Relaxed structures from a DFT study of CH2C(CH2)OH adsorbed on Ir(111)

They can include metastable forms and reference structures, such as a clean host or a free molecule. Learned potentials proposed many of the starting structures, and made any amorphous part.

A slab (C3H5Ir96O), relaxed in rev-vdW-DF2 with the first 64 atoms held:
105
Lattice="10.9144 0 0 -5.4572 9.4522 0 0 0 27.5" pbc="T T F"
Ir 1.364 0.788 6
Ir 4.093 0.788 6
Ir 6.822 0.788 6
Ir 9.55 0.788 6
Ir 0 3.151 6
Ir 2.729 3.151 6
Ir 5.457 3.151 6
Ir 8.186 3.151 6
Ir -1.364 5.514 6
Ir 1.364 5.514 6
Ir 4.093 5.514 6
Ir 6.822 5.514 6
Ir -2.729 7.877 6
Ir 0 7.877 6
Ir 2.729 7.877 6
Ir 5.457 7.877 6
Ir 0 0 8.228
Ir 2.729 0 8.228
Ir 5.457 0 8.228
Ir 8.186 0 8.228
Ir -1.364 2.363 8.228
Ir 1.364 2.363 8.228
Ir 4.093 2.363 8.228
Ir 6.822 2.363 8.228
Ir -2.729 4.726 8.228
Ir 0 4.726 8.228
Ir 2.729 4.726 8.228
Ir 5.457 4.726 8.228
Ir -4.093 7.089 8.228
Ir -1.364 7.089 8.228
Ir 1.364 7.089 8.228
Ir 4.093 7.089 8.228
Ir 0 1.575 10.456
Ir 2.729 1.575 10.456
Ir 5.457 1.575 10.456
Ir 8.186 1.575 10.456
Ir -1.364 3.938 10.456
Ir 1.364 3.938 10.456
Ir 4.093 3.938 10.456
Ir 6.822 3.938 10.456
Ir -2.729 6.301 10.456
Ir 0 6.301 10.456
Ir 2.729 6.301 10.456
Ir 5.457 6.301 10.456
Ir -4.093 8.665 10.456
Ir -1.364 8.665 10.456
Ir 1.364 8.665 10.456
Ir 4.093 8.665 10.456
Ir 1.364 0.788 12.684
Ir 4.093 0.788 12.684
Ir 6.822 0.788 12.684
Ir 9.55 0.788 12.684
Ir 0 3.151 12.684
Ir 2.729 3.151 12.684
Ir 5.457 3.151 12.684
Ir 8.186 3.151 12.684
Ir -1.364 5.514 12.684
Ir 1.364 5.514 12.684
Ir 4.093 5.514 12.684
Ir 6.822 5.514 12.684
Ir -2.729 7.877 12.684
Ir 0 7.877 12.684
Ir 2.729 7.877 12.684
Ir 5.457 7.877 12.684
Ir 2.739 0 14.895
Ir 5.466 0.017 14.93
Ir 8.183 0.001 14.9
Ir -1.366 2.364 14.895
Ir 1.372 2.362 14.897
Ir 4.111 2.359 14.913
Ir 6.817 2.365 14.938
Ir 0 4.727 14.894
Ir 2.738 4.723 14.899
Ir 5.472 4.712 14.914
Ir 8.175 4.71 14.927
Ir -4.088 7.08 14.896
Ir -1.36 7.087 14.899
Ir 1.365 7.089 14.892
Ir 4.098 7.083 14.898
Ir -5.452 9.448 14.898
Ir 8.251 1.544 17.063
Ir 0.02 1.571 17.079
Ir 2.718 1.563 17.072
Ir -1.329 3.933 17.073
Ir 1.373 3.934 17.08
Ir 4.072 3.954 17.064
Ir -2.715 6.31 17.08
Ir 0.012 6.296 17.079
Ir 2.736 6.298 17.081
Ir 5.466 6.311 17.076
Ir -1.367 8.643 17.079
Ir 1.387 8.64 17.083
Ir -4.079 8.655 17.08
Ir 4.108 8.65 17.084
Ir 5.445 1.555 17.189
Ir 6.84 3.948 17.193
C 5.354 1.7 19.361
C 6.757 3.834 19.365
C 6.592 2.409 19.516
H 4.465 2.288 19.607
H 7.568 0.765 19.724
H 5.88 4.413 19.669
H 5.334 0.697 19.801
O 7.72 1.734 19.806
H 7.693 4.212 19.784

A slab (C3H5Ir96O), relaxed in rev-vdW-DF2 with the first 64 atoms held:
105
Lattice="10.9144 0 0 -5.4572 9.4522 0 0 0 27.5" pbc="T T F"
Ir 1.364 0.788 6
Ir 4.093 0.788 6
Ir 6.822 0.788 6
Ir 9.55 0.788 6
Ir 0 3.151 6
Ir 2.729 3.151 6
Ir 5.457 3.151 6
Ir 8.186 3.151 6
Ir -1.364 5.514 6
Ir 1.364 5.514 6
Ir 4.093 5.514 6
Ir 6.822 5.514 6
Ir -2.729 7.877 6
Ir 0 7.877 6
Ir 2.729 7.877 6
Ir 5.457 7.877 6
Ir 0 0 8.228
Ir 2.729 0 8.228
Ir 5.457 0 8.228
Ir 8.186 0 8.228
Ir -1.364 2.363 8.228
Ir 1.364 2.363 8.228
Ir 4.093 2.363 8.228
Ir 6.822 2.363 8.228
Ir -2.729 4.726 8.228
Ir 0 4.726 8.228
Ir 2.729 4.726 8.228
Ir 5.457 4.726 8.228
Ir -4.093 7.089 8.228
Ir -1.364 7.089 8.228
Ir 1.364 7.089 8.228
Ir 4.093 7.089 8.228
Ir 0 1.575 10.456
Ir 2.729 1.575 10.456
Ir 5.457 1.575 10.456
Ir 8.186 1.575 10.456
Ir -1.364 3.938 10.456
Ir 1.364 3.938 10.456
Ir 4.093 3.938 10.456
Ir 6.822 3.938 10.456
Ir -2.729 6.301 10.456
Ir 0 6.301 10.456
Ir 2.729 6.301 10.456
Ir 5.457 6.301 10.456
Ir -4.093 8.665 10.456
Ir -1.364 8.665 10.456
Ir 1.364 8.665 10.456
Ir 4.093 8.665 10.456
Ir 1.364 0.788 12.684
Ir 4.093 0.788 12.684
Ir 6.822 0.788 12.684
Ir 9.55 0.788 12.684
Ir 0 3.151 12.684
Ir 2.729 3.151 12.684
Ir 5.457 3.151 12.684
Ir 8.186 3.151 12.684
Ir -1.364 5.514 12.684
Ir 1.364 5.514 12.684
Ir 4.093 5.514 12.684
Ir 6.822 5.514 12.684
Ir -2.729 7.877 12.684
Ir 0 7.877 12.684
Ir 2.729 7.877 12.684
Ir 5.457 7.877 12.684
Ir 0.01 0.004 14.896
Ir -1.35 2.375 14.913
Ir 1.366 2.375 14.898
Ir 4.095 2.363 14.898
Ir 6.832 2.363 14.893
Ir -2.709 4.721 14.913
Ir 0.007 4.723 14.94
Ir 2.719 4.718 14.9
Ir 5.464 4.721 14.904
Ir -4.075 7.078 14.904
Ir -1.351 7.075 14.912
Ir 1.362 7.071 14.913
Ir 4.096 7.078 14.895
Ir -2.721 9.449 14.905
Ir 0.006 9.443 14.894
Ir 2.737 9.447 14.902
Ir 0.023 1.53 17.062
Ir 2.744 1.572 17.083
Ir 5.47 1.568 17.078
Ir 8.185 1.553 17.077
Ir 4.103 3.927 17.085
Ir 6.821 3.923 17.077
Ir -2.718 6.295 17.078
Ir 2.78 6.304 17.063
Ir 5.481 6.292 17.082
Ir -4.073 8.649 17.082
Ir -1.351 8.672 17.077
Ir 1.383 8.677 17.077
Ir 4.116 8.651 17.078
Ir -1.372 3.894 17.172
Ir 1.37 3.934 17.202
Ir 0.033 6.331 17.171
C -0.785 3.738 19.204
C 0.554 4.401 19.218
C 0.467 5.898 19.197
H 1.399 6.377 19.535
H -0.726 2.699 19.557
H -1.548 4.292 19.776
H -0.381 6.282 19.79
O 1.433 3.81 20.123
H 2.286 4.288 20.09
